Relaxed structures from a DFT study of an adlayer of (CH3)3CN on Si-terminated Mo5Si3(110)

They can include metastable forms and reference structures, such as a clean host or a free molecule. Learned potentials proposed many of the starting structures, and made any amorphous part.

A slab (C20H45Mo30N5Si24), relaxed in rev-vdW-DF2 with the first 21 atoms held:
124
Lattice="10.0396 0 0 -0.743 10.012 0 0 0 25" pbc="T T F"
Si 9.141 0.834 6
Si 7.344 2.503 6
Si 5.547 4.172 6
Si 3.75 5.84 6
Si 1.953 7.509 6
Si 0.156 9.178 6
Mo 6.842 0.161 7.01
Mo 1.4 1.508 7.01
Mo 3.248 3.498 7.01
Mo 7.846 4.845 7.01
Mo -0.346 6.835 7.01
Mo 4.251 8.183 7.01
Si 4.121 0.834 7.129
Si 0.527 4.172 7.129
Si 6.973 7.509 7.129
Mo 8.93 2.409 8.058
Mo 5.758 2.597 8.058
Mo 5.335 5.746 8.058
Mo 2.164 5.935 8.058
Mo 1.741 9.083 8.058
Mo 8.61 9.272 8.058
Si 0.765 0.823 9.369
Si 7.474 0.834 9.383
Mo 3.23 1.687 9.417
Si 3.869 4.192 9.366
Si 7.223 4.154 9.384
Mo 9.659 5.007 9.377
Mo 7.825 6.686 9.422
Si 0.286 7.526 9.381
Si 3.624 7.528 9.398
Mo 6.065 8.337 9.421
Mo 4.977 0.043 9.503
Mo 1.379 3.355 9.452
Mo 2.169 5.931 10.701
Mo 8.917 2.387 10.766
Mo 5.74 2.607 10.771
Mo 5.29 5.761 10.768
Mo 1.754 9.155 10.766
Mo 8.602 9.265 10.764
Mo 1.405 1.556 11.707
Mo 3.237 3.47 11.704
Mo 7.851 4.872 11.724
Mo -0.408 6.737 11.668
Mo 6.82 0.135 11.752
Si 0.437 4.202 11.814
Si 6.946 7.504 11.781
Mo 4.214 8.103 11.832
Si 4.086 0.869 11.931
Si 7.343 2.438 12.733
Si 1.871 7.45 12.676
Si 5.435 4.193 12.754
Si 0.08 9.011 12.79
Si 9.05 0.688 12.857
N 1.528 3.341 12.96
N 4.43 9.856 13.038
N 6.874 3.805 13.805
Si 3.96 6.501 13.82
N 9.277 9.829 14.123
H 0.004 5.074 14.342
C 1.479 3.493 14.441
H 6.53 9.211 14.447
H 3.177 2.252 14.464
H 8.205 5.946 14.518
C 4.517 9.92 14.517
H 3.147 0.248 14.619
H 5.01 2.065 14.553
H 9.631 2.436 14.553
H 1.659 5.668 14.568
H 6.47 6.298 14.59
H 1.054 1.474 14.773
H 6.676 1.517 14.824
H 3.557 3.959 14.808
C 0.965 4.871 14.835
H 5.377 7.943 14.924
C 5.623 1.288 15.013
C 0.592 2.428 15
C 2.847 3.155 14.988
H 2.872 8.57 14.955
C 5.615 9.002 15.02
C 7.292 5.777 15.102
H 7.861 7.931 15.143
C 3.156 9.617 15.098
C 7.023 4.308 15.224
H -0.474 7.443 15.207
N 3.674 6.37 15.405
H 4.926 4.652 15.611
C 9.183 9.532 15.599
H 8.107 0.738 15.686
H 9.109 3.954 15.658
C 8.796 8.073 15.678
H 0.816 4.924 15.923
H 1.182 8.991 15.9
C 8.136 3.693 16.044
H 5.474 1.305 16.102
H 0.508 2.547 16.087
H 8.033 2.612 16.126
H 2.814 2.928 16.061
C 5.775 4.149 16.067
H 7.399 6.202 16.104
H 5.807 9.199 16.081
H 3.154 9.834 16.174
C 8.888 0.365 16.348
H 5.532 3.116 16.308
H 1.606 0.651 16.426
C 0.454 9.651 16.36
H 1.376 6.932 16.646
H 8.675 7.754 16.726
H 9.353 1.212 16.861
C 3.482 6.358 16.855
H 5.974 4.655 17.02
H 8.068 4.107 17.062
H 7.66 9.76 17.119
H 2.227 4.596 17.249
H 2.454 8.258 17.158
H 5.647 6.597 17.261
C 2.249 7.192 17.256
H 4.706 8.098 17.348
H 3.955 4.215 17.363
H 0.278 9.292 17.387
C 3.209 4.986 17.541
C 4.686 7.024 17.568
H 1.999 7.002 18.312
H 3.174 5.166 18.626
H 4.583 6.907 18.658

A slab (C20H45Mo30N5Si24), relaxed in rev-vdW-DF2 with the first 21 atoms held:
124
Lattice="10.0396 0 0 -0.743 10.012 0 0 0 25" pbc="T T F"
Si 9.141 0.834 6
Si 7.344 2.503 6
Si 5.547 4.172 6
Si 3.75 5.84 6
Si 1.953 7.509 6
Si 0.156 9.178 6
Mo 6.842 0.161 7.01
Mo 1.4 1.508 7.01
Mo 3.248 3.498 7.01
Mo 7.846 4.845 7.01
Mo -0.346 6.835 7.01
Mo 4.251 8.183 7.01
Si 4.121 0.834 7.129
Si 0.527 4.172 7.129
Si 6.973 7.509 7.129
Mo 8.93 2.409 8.058
Mo 5.758 2.597 8.058
Mo 5.335 5.746 8.058
Mo 2.164 5.935 8.058
Mo 1.741 9.083 8.058
Mo 8.61 9.272 8.058
Si 0.73 0.813 9.384
Si 7.493 0.845 9.405
Mo 3.229 1.656 9.402
Mo 1.402 3.35 9.371
Si 7.203 4.14 9.38
Si 3.893 4.175 9.383
Mo -0.371 5.001 9.39
Mo 7.851 6.699 9.419
Si 0.269 7.541 9.385
Si 3.617 7.513 9.383
Mo 6.101 8.34 9.416
Mo 4.994 0.03 9.498
Mo 2.127 5.909 10.732
Mo 8.951 2.413 10.814
Mo 5.73 2.578 10.816
Mo 1.726 9.138 10.775
Mo 5.331 5.729 10.867
Mo 8.623 9.319 10.954
Mo 7.945 4.961 11.646
Mo 1.467 1.541 11.675
Mo 3.139 3.41 11.69
Si 0.525 4.165 11.708
Mo -0.377 6.836 11.71
Mo 4.312 8.189 11.747
Mo 6.861 0.118 11.77
Si 6.986 7.517 11.77
Si 4.132 0.816 11.977
Si 2.041 7.562 12.629
Si 7.314 2.458 12.749
Si 3.659 5.867 12.709
Si 5.402 4.071 12.83
Si 9.026 0.855 12.999
Si 0.161 9.42 13.116
N 4.516 9.792 13.102
N 3.841 4.389 13.73
N 0.796 7.939 13.823
N 6.579 3.513 14.006
H 0.43 5.37 13.984
H 1.28 3.765 14.103
H 8.606 5.127 14.062
H 8.531 6.835 14.195
H 6.628 6.156 14.331
N 10.01 0.305 14.444
H 1.985 2.211 14.445
H 9.003 3.508 14.533
H 4.694 7.393 14.502
H 6.287 8.193 14.489
H 4.158 1.943 14.614
H 1.98 5.91 14.61
C 4.609 9.562 14.574
H 3.293 0.239 14.703
C 1.903 3.24 14.821
C 0.914 5.838 14.845
H 6.097 1.581 14.889
C 8.534 4.42 14.901
C 5.271 8.234 14.904
H 2.786 8.527 14.944
H 7.289 0.295 15.009
C 3.292 3.84 15.03
H 8.607 8.346 15.036
C 0.403 7.224 15.057
C 8.933 7.312 15.095
C 6.257 0.568 15.243
C 7.079 4.236 15.205
C 6.397 5.59 15.24
C 3.213 9.507 15.158
H 5.319 5.466 15.3
C 4.114 2.647 15.45
H 8.234 1.854 15.586
H 5.114 2.925 15.738
H 0.807 5.224 15.738
H 1.402 3.209 15.791
H 9.075 4.794 15.771
H 9.773 2.679 15.865
H 3.418 5.901 15.899
H 2.089 0.647 16.048
C 9.913 0.552 15.975
H 8.517 6.846 15.992
H 5.331 8.129 16.001
H 6.708 6.169 16.119
C 9.156 1.842 16.165
C 3.35 4.854 16.213
H 3.235 9.644 16.25
H 6.125 0.534 16.338
H 3.634 2.154 16.309
H 2.098 7.361 16.438
C 1.049 7.671 16.377
H 7.423 9.242 16.442
H 1.007 8.738 16.542
C 6.875 3.653 16.646
C 1.231 0.788 16.7
H 6.814 2.568 16.723
H 4.218 4.653 16.851
H 2.463 4.754 16.853
C 8.393 9.532 16.856
H 1.283 1.813 17.089
H 5.979 4.073 17.116
H 8.957 8.63 17.088
H 8.911 1.977 17.227
H 0.517 7.164 17.2
H 7.728 3.983 17.258
H 1.34 0.136 17.576
H 8.946 0.027 17.815

A slab (C24H54Mo30N6Si24), relaxed in rev-vdW-DF2 with the first 21 atoms held:
138
Lattice="10.0396 0 0 -0.743 10.012 0 0 0 25" pbc="T T F"
Si 9.141 0.834 6
Si 7.344 2.503 6
Si 5.547 4.172 6
Si 3.75 5.84 6
Si 1.953 7.509 6
Si 0.156 9.178 6
Mo 6.842 0.161 7.01
Mo 1.4 1.508 7.01
Mo 3.248 3.498 7.01
Mo 7.846 4.845 7.01
Mo -0.346 6.835 7.01
Mo 4.251 8.183 7.01
Si 4.121 0.834 7.129
Si 0.527 4.172 7.129
Si 6.973 7.509 7.129
Mo 8.93 2.409 8.058
Mo 5.758 2.597 8.058
Mo 5.335 5.746 8.058
Mo 2.164 5.935 8.058
Mo 1.741 9.083 8.058
Mo 8.61 9.272 8.058
Si 3.885 4.182 9.347
Si 3.647 7.491 9.344
Si 0.739 0.855 9.379
Si 7.478 0.854 9.39
Mo 3.185 1.66 9.387
Si 7.246 4.163 9.411
Mo 9.661 5.021 9.415
Si 0.243 7.512 9.381
Mo 6.047 8.341 9.388
Mo 4.996 0.051 9.453
Mo 1.402 3.401 9.473
Mo 7.822 6.705 9.472
Mo 5.692 2.655 10.704
Mo 2.177 6.016 10.718
Mo 1.787 9.017 10.677
Mo 8.547 9.325 10.736
Mo 8.925 2.422 10.794
Mo 5.327 5.702 10.784
Mo 1.333 1.446 11.745
Mo 3.223 3.513 11.672
Mo 4.287 8.188 11.694
Mo 6.836 0.224 11.766
Si 4.084 0.859 11.772
Si 0.476 4.223 11.83
Mo -0.257 6.821 11.792
Si 6.951 7.567 11.795
Mo 7.687 4.855 11.882
Si 0.174 9.152 12.574
Si 7.219 2.556 12.7
Si 3.669 5.9 12.746
N 1.562 3.212 12.906
N 8.013 6.603 12.981
N 4.39 9.864 12.979
Si 8.966 0.916 13.231
Si 5.765 4.482 13.622
H 4.15 2.16 13.834
Si 1.322 6.832 13.838
H 2.417 1.238 14.03
H 8.164 8.9 13.998
H 2.034 9.405 13.963
H 6.133 8.177 14.163
H 0.081 4.657 14.255
C 4.778 0.13 14.412
C 1.476 3.11 14.389
H 5.611 6.522 14.447
C 7.818 6.902 14.424
H 9.332 3.085 14.46
C 4.71 1.617 14.605
H 5.73 2.011 14.594
C 6.376 7.255 14.698
C 8.505 8.198 14.75
C 2.812 9.331 14.731
H 0.858 1.047 14.85
C 1.751 1.667 14.787
C 0.144 3.693 14.764
H 3.535 3.709 14.838
H -0.445 8.14 14.797
H 3.13 8.286 14.787
N 8.803 0.98 14.879
H 2.343 5.019 14.865
C 2.504 3.962 15.075
H 7.977 4.838 15.073
H 6.067 10.008 15.116
N 5.736 4.335 15.252
C 8.352 5.83 15.328
H 9.435 5.878 15.329
N 1.302 6.957 15.44
C 5.058 9.754 15.458
H 4.29 1.845 15.58
H 2.281 1.614 15.744
H 8.157 8.582 15.702
H 4.975 8.707 15.739
H 2.368 9.605 15.691
H 0.072 3.902 15.832
H 6.302 7.438 15.773
H 8.168 3.234 16.145
H 3.542 5.73 16.055
H 6.818 2.116 16.173
H 2.345 3.838 16.151
C 8.751 1.153 16.342
H 8.032 6.058 16.342
H 5.586 0.324 16.367
C 7.8 2.315 16.601
C 5.337 4.571 16.646
H 4.902 6.683 16.633
H 6.753 9.307 16.747
H 0.474 2.452 16.823
C 4.363 5.745 16.771
H 0.02 8.863 16.8
H 3.8 2.966 16.894
C 1.274 7.11 16.892
H 3.388 7.831 16.938
H 0.779 0.716 17.042
C 0.022 1.503 17.114
H 9.149 7.381 17.193
C 7.471 9.968 17.224
H 0.232 5.23 17.294
C 0.049 7.917 17.346
C 4.704 3.341 17.373
H 5.415 2.515 17.48
H 7.406 4.445 17.539
H 1.997 5.096 17.5
H 6.699 6.078 17.533
C 2.46 7.923 17.497
H 2.207 8.992 17.545
C 6.479 5.008 17.632
C 1.136 5.755 17.629
H 8.289 9.36 17.614
H 7.695 2.471 17.685
H 3.955 5.767 17.79
H 7.71 0.395 18.098
H 9.783 1.589 18.176
H 4.415 3.658 18.386
H 0.147 8.139 18.421
H 2.64 7.592 18.53
H 6.103 4.869 18.657
H 1.024 5.953 18.707

A slab (C24H54Mo30N6Si24), relaxed in rev-vdW-DF2 with the first 21 atoms held:
138
Lattice="10.0396 0 0 -0.743 10.012 0 0 0 25" pbc="T T F"
Si 9.141 0.834 6
Si 7.344 2.503 6
Si 5.547 4.172 6
Si 3.75 5.84 6
Si 1.953 7.509 6
Si 0.156 9.178 6
Mo 6.842 0.161 7.01
Mo 1.4 1.508 7.01
Mo 3.248 3.498 7.01
Mo 7.846 4.845 7.01
Mo -0.346 6.835 7.01
Mo 4.251 8.183 7.01
Si 4.121 0.834 7.129
Si 0.527 4.172 7.129
Si 6.973 7.509 7.129
Mo 8.93 2.409 8.058
Mo 5.758 2.597 8.058
Mo 5.335 5.746 8.058
Mo 2.164 5.935 8.058
Mo 1.741 9.083 8.058
Mo 8.61 9.272 8.058
Si 0.826 0.788 9.338
Si 7.17 4.225 9.319
Si 7.437 0.815 9.354
Mo 3.196 1.69 9.407
Si 3.818 4.197 9.44
Mo 9.634 4.995 9.392
Si 0.313 7.506 9.398
Si 3.612 7.477 9.423
Mo 6.049 8.341 9.414
Mo 4.961 0.027 9.461
Mo 1.386 3.39 9.486
Mo 7.854 6.745 9.47
Mo 9.036 2.311 10.62
Mo 5.703 2.699 10.663
Mo 5.293 5.741 10.735
Mo 8.639 9.316 10.7
Mo 2.093 5.957 10.816
Mo 1.736 9.062 10.842
Mo 7.919 4.794 11.608
Mo 6.96 0.125 11.724
Mo 1.438 1.494 11.705
Si 4.106 0.963 11.779
Mo -0.351 6.864 11.779
Si 6.897 7.511 11.833
Mo 4.146 8.275 11.832
Si 0.489 4.169 11.857
Mo 3.211 3.575 11.97
Si 7.351 2.481 12.399
Si 3.72 5.979 12.73
Si 0.037 9.272 12.8
N 5.196 0.06 12.932
N 7.885 6.446 12.94
N 1.435 3.061 13.106
Si 1.892 7.653 13.353
H 9.002 2.633 13.741
Si 7.765 9.784 13.687
H 5.75 2.461 13.976
H 3.312 1.662 14.095
H 0.384 5.208 14.127
H 6.759 4.235 14.24
Si 4.12 4.045 14.294
H 8.544 4.272 14.335
H 6.135 7.724 14.325
C 5.083 0.452 14.362
H 5.479 6.097 14.434
C 7.635 6.204 14.4
H 9.922 1.341 14.524
C 0.929 3.151 14.53
C 9.662 2.4 14.581
H 2.24 9.98 14.552
C 3.666 0.814 14.688
H 7.014 1.409 14.743
C 5.949 1.655 14.705
C 7.627 4.722 14.701
H -0.323 6.709 14.815
C 6.288 6.75 14.779
C 0.836 4.603 14.918
H 4.102 8.451 14.931
N 1.718 7.873 14.991
H 1.826 5.029 15.128
C 8.722 6.838 15.236
H 5.764 9.111 15.187
C 4.702 9.311 15.235
H 8.568 7.909 15.341
N 7.611 9.745 15.284
H 9.131 2.566 15.524
H 1.645 1.381 15.551
H 3.647 1.105 15.736
H 5.662 2.059 15.675
C 1.67 2.463 15.672
H 2.678 2.824 15.84
H 7.563 4.545 15.786
H 0.221 4.688 15.82
N 4.343 4.125 15.866
H 6.192 6.835 15.864
H 3.294 6.056 16.215
H 8.702 6.37 16.226
H 4.48 9.568 16.273
C 1.989 7.787 16.438
H -0.222 9.392 16.439
H 4.17 7.551 16.488
H 1.092 2.712 16.575
C 3.266 7.008 16.748
C 7.728 9.802 16.731
H 1.587 9.971 16.724
H 7.919 1.917 16.808
H 0.725 6.028 16.875
H 0.194 1.008 17.061
C 9.193 9.97 17.124
C 0.88 7.043 17.235
H -0.068 7.578 17.218
C 2.123 9.153 17.198
H 6.617 0.784 17.251
C 7.691 0.972 17.318
C 4.45 4.054 17.317
H 7.704 7.649 17.305
H 6.096 8.414 17.262
H 3.166 9.453 17.321
H 4.432 1.855 17.422
H 6.056 2.612 17.541
H 2.349 4.792 17.485
H 6.466 4.869 17.452
C 7.155 8.574 17.492
H 5.218 6.12 17.595
C 5.005 2.709 17.811
H 3.3 6.819 17.83
C 5.466 5.091 17.852
C 3.069 4.184 18.032
H 2.625 3.189 18.178
H 1.714 9.037 18.212
H -0.666 9.632 18.156
H 1.206 6.978 18.283
H 7.95 1.085 18.383
H 7.228 8.789 18.57
H 4.94 2.679 18.91
H 5.521 5.014 18.95
H 3.211 4.63 19.028

A slab (C24H54Mo30N6Si24), relaxed in rev-vdW-DF2 with the first 21 atoms held:
138
Lattice="10.0396 0 0 -0.743 10.012 0 0 0 25" pbc="T T F"
Si 9.141 0.834 6
Si 7.344 2.503 6
Si 5.547 4.172 6
Si 3.75 5.84 6
Si 1.953 7.509 6
Si 0.156 9.178 6
Mo 6.842 0.161 7.01
Mo 1.4 1.508 7.01
Mo 3.248 3.498 7.01
Mo 7.846 4.845 7.01
Mo -0.346 6.835 7.01
Mo 4.251 8.183 7.01
Si 4.121 0.834 7.129
Si 0.527 4.172 7.129
Si 6.973 7.509 7.129
Mo 8.93 2.409 8.058
Mo 5.758 2.597 8.058
Mo 5.335 5.746 8.058
Mo 2.164 5.935 8.058
Mo 1.741 9.083 8.058
Mo 8.61 9.272 8.058
Si 3.643 7.5 9.338
Si 0.75 0.848 9.373
Si 7.469 0.865 9.395
Mo 3.188 1.666 9.398
Si 3.893 4.173 9.364
Si 7.211 4.154 9.395
Mo 9.644 5 9.423
Si 0.238 7.501 9.381
Mo 6.047 8.354 9.375
Mo 4.992 0.057 9.46
Mo 1.396 3.398 9.488
Mo 7.817 6.705 9.459
Mo 2.158 5.999 10.68
Mo 1.767 9.015 10.69
Mo 8.561 9.339 10.729
Mo 8.95 2.401 10.792
Mo 5.707 2.651 10.768
Mo 5.3 5.723 10.786
Mo 1.375 1.459 11.738
Mo 3.269 3.55 11.723
Mo 4.274 8.185 11.685
Mo 6.837 0.219 11.776
Si 4.094 0.842 11.796
Mo 7.743 4.846 11.776
Mo -0.257 6.826 11.791
Si 6.901 7.61 11.753
Si 0.492 4.218 11.876
Si 0.152 9.15 12.599
Si 7.306 2.551 12.722
Si 3.568 5.957 12.742
N 1.593 3.205 12.943
N 7.944 6.668 12.866
N 4.386 9.812 12.999
Si 8.966 0.786 13.253
Si 5.541 4.268 13.28
H 2.471 1.113 13.934
H 4.171 2.034 13.938
Si 1.212 6.71 13.976
H 2.025 9.262 14.032
H 9.048 5.179 14.141
H 6.033 7.985 14.085
H 5.586 6.292 14.266
C 7.741 6.754 14.327
C 1.571 2.993 14.421
H 9.446 3.159 14.382
C 4.045 10.007 14.449
C 6.288 7.049 14.592
H 7.92 8.858 14.569
C 1.831 1.53 14.722
C 4.733 1.474 14.689
H 5.756 1.861 14.672
H 0.92 0.936 14.784
H -0.558 8.037 14.803
H 3.149 8.124 14.794
C 2.829 9.173 14.772
N 8.905 0.822 14.902
C 0.275 3.52 14.935
H 3.634 3.588 14.856
N 5.666 4.179 14.945
H 0.359 4.6 14.885
C 8.315 5.481 14.886
C 8.401 7.958 14.931
H 7.58 4.678 14.97
H 2.431 4.88 14.988
C 2.609 3.814 15.128
H 6.092 9.846 15.091
C 5.092 9.598 15.463
H 3.923 6.013 15.565
N 1.162 6.771 15.577
H 2.377 1.417 15.663
H 4.323 1.681 15.675
H 6.15 7.192 15.66
H 8.848 5.624 15.828
H 5.013 8.553 15.752
H 2.416 9.417 15.756
H 0.143 3.295 15.989
H 8.221 7.911 16.001
H 8.329 3.057 16.126
H 2.473 3.616 16.195
H 6.966 1.968 16.265
H 5.657 0.173 16.376
C 8.852 0.951 16.363
C 5.411 4.547 16.353
C 4.386 5.702 16.507
C 7.971 2.168 16.641
H 6.833 9.099 16.651
H 7.014 6.027 16.825
H 0.844 0.292 16.937
H 0.703 2.053 16.934
H 3.958 2.947 16.95
H 4.869 6.58 16.951
C 1.163 6.819 17.033
H 3.235 7.626 17.025
C 0.161 1.127 17.132
H -0.216 8.477 17.11
H 7.468 4.365 17.244
C 6.638 5.067 17.184
H 3.593 5.415 17.196
C 7.45 9.792 17.208
C 4.907 3.378 17.266
H 5.64 2.574 17.362
H 0.217 4.88 17.366
H 1.982 4.791 17.501
H 9.038 6.907 17.457
C -0.093 7.508 17.592
C 2.323 7.676 17.615
H 7.92 2.366 17.724
C 1.114 5.42 17.697
H 2.02 8.733 17.666
H 8.206 9.209 17.737
H 7.558 0.24 17.981
H -0.08 1.119 18.206
H 6.267 5.235 18.206
H 4.747 3.793 18.272
H 2.55 7.351 18.642
H 0.045 7.673 18.672
H 1.037 5.557 18.787
